Relaxed structures: SiH on GeS

In the stack, the two sheets are strained by up to about 3% to share a cell.

The stack (Ge24H30S24Si30), relaxed in r2SCAN+rVV10:
108
Lattice="11.585 0 0 1.6203 16.7586 0 0 0 22.8817" pbc="T T F"
Ge 5.36 2.589 6.983
Ge 11.162 2.587 7
Ge 1.779 5.381 6.986
Ge 7.559 5.384 6.983
Ge 3.977 8.176 6.988
Ge 9.761 8.18 7.004
Ge 6.176 10.971 7.002
Ge 11.963 10.973 7.027
Ge 2.584 13.766 7.015
Ge 8.373 13.764 7.031
Ge 4.786 16.558 6.996
Ge 10.576 16.555 7.032
S 7.729 2.989 7.239
S 9.928 5.783 7.246
S 5.53 0.202 7.28
S 11.32 0.199 7.31
S 1.937 2.995 7.302
S 4.139 5.79 7.297
S 6.339 8.584 7.299
S 12.125 8.583 7.296
S 2.741 11.379 7.314
S 8.539 11.374 7.308
S 4.948 14.171 7.304
S 10.738 14.166 7.314
S 2.639 0.207 9.314
S 8.424 0.201 9.342
S 4.842 2.996 9.305
S 10.626 2.993 9.307
S 1.246 5.779 9.293
S 7.041 5.778 9.309
S 3.445 8.574 9.299
S 9.236 8.565 9.329
S 5.644 11.373 9.317
S 11.434 11.365 9.344
S 2.054 14.168 9.33
S 7.843 14.166 9.345
Ge 2.474 2.595 9.617
Ge 8.249 2.607 9.553
Ge 4.67 5.381 9.613
Ge 10.459 5.388 9.552
Ge 1.083 8.166 9.602
Ge 6.864 8.165 9.615
Ge 3.282 10.962 9.621
Ge 9.065 10.958 9.622
Ge 5.476 13.766 9.621
Ge 11.272 13.761 9.626
Ge 1.894 16.562 9.623
Ge 7.672 16.57 9.603
H 0.253 2.406 12.161
H 4.13 2.398 12.168
H 7.983 2.393 12.196
H 2.129 5.758 12.162
H 6.004 5.756 12.177
H 9.839 5.759 12.193
H 4.005 9.107 12.164
H 7.869 9.114 12.177
H 11.704 9.121 12.175
H 5.877 12.449 12.172
H 1.994 12.466 12.16
H 9.727 12.466 12.171
H 3.873 15.807 12.158
H 7.744 15.795 12.186
H 11.588 15.815 12.165
Si 0.263 2.405 13.655
Si 4.126 2.403 13.662
Si 7.987 2.399 13.692
Si 2.132 5.758 13.656
Si 5.997 5.758 13.671
Si 9.851 5.758 13.688
Si 4.002 9.111 13.658
Si 7.867 9.113 13.672
Si 11.719 9.115 13.668
Si 2.005 12.463 13.654
Si 5.872 12.458 13.666
Si 9.734 12.465 13.665
Si 3.875 15.809 13.652
Si 7.741 15.805 13.682
Si 11.6 15.814 13.659
Si 0.318 0.172 14.377
Si 4.175 0.169 14.379
Si 8.043 0.166 14.399
Si 2.184 3.524 14.376
Si 6.044 3.524 14.389
Si 9.912 3.522 14.397
Si 4.052 6.877 14.379
Si 7.913 6.882 14.397
Si 11.779 6.879 14.387
Si 2.061 10.231 14.379
Si 5.922 10.226 14.384
Si 9.785 10.235 14.394
Si 3.928 13.578 14.375
Si 7.792 13.574 14.391
Si 11.655 13.583 14.385
H 0.313 0.17 15.87
H 4.167 0.168 15.872
H 8.04 0.157 15.891
H 2.18 3.523 15.869
H 6.031 3.526 15.882
H 9.915 3.516 15.889
H 4.048 6.877 15.872
H 7.9 6.885 15.889
H 11.784 6.879 15.88
H 2.061 10.231 15.872
H 5.917 10.225 15.877
H 9.775 10.237 15.887
H 3.923 13.577 15.869
H 7.787 13.567 15.884
H 11.649 13.582 15.877
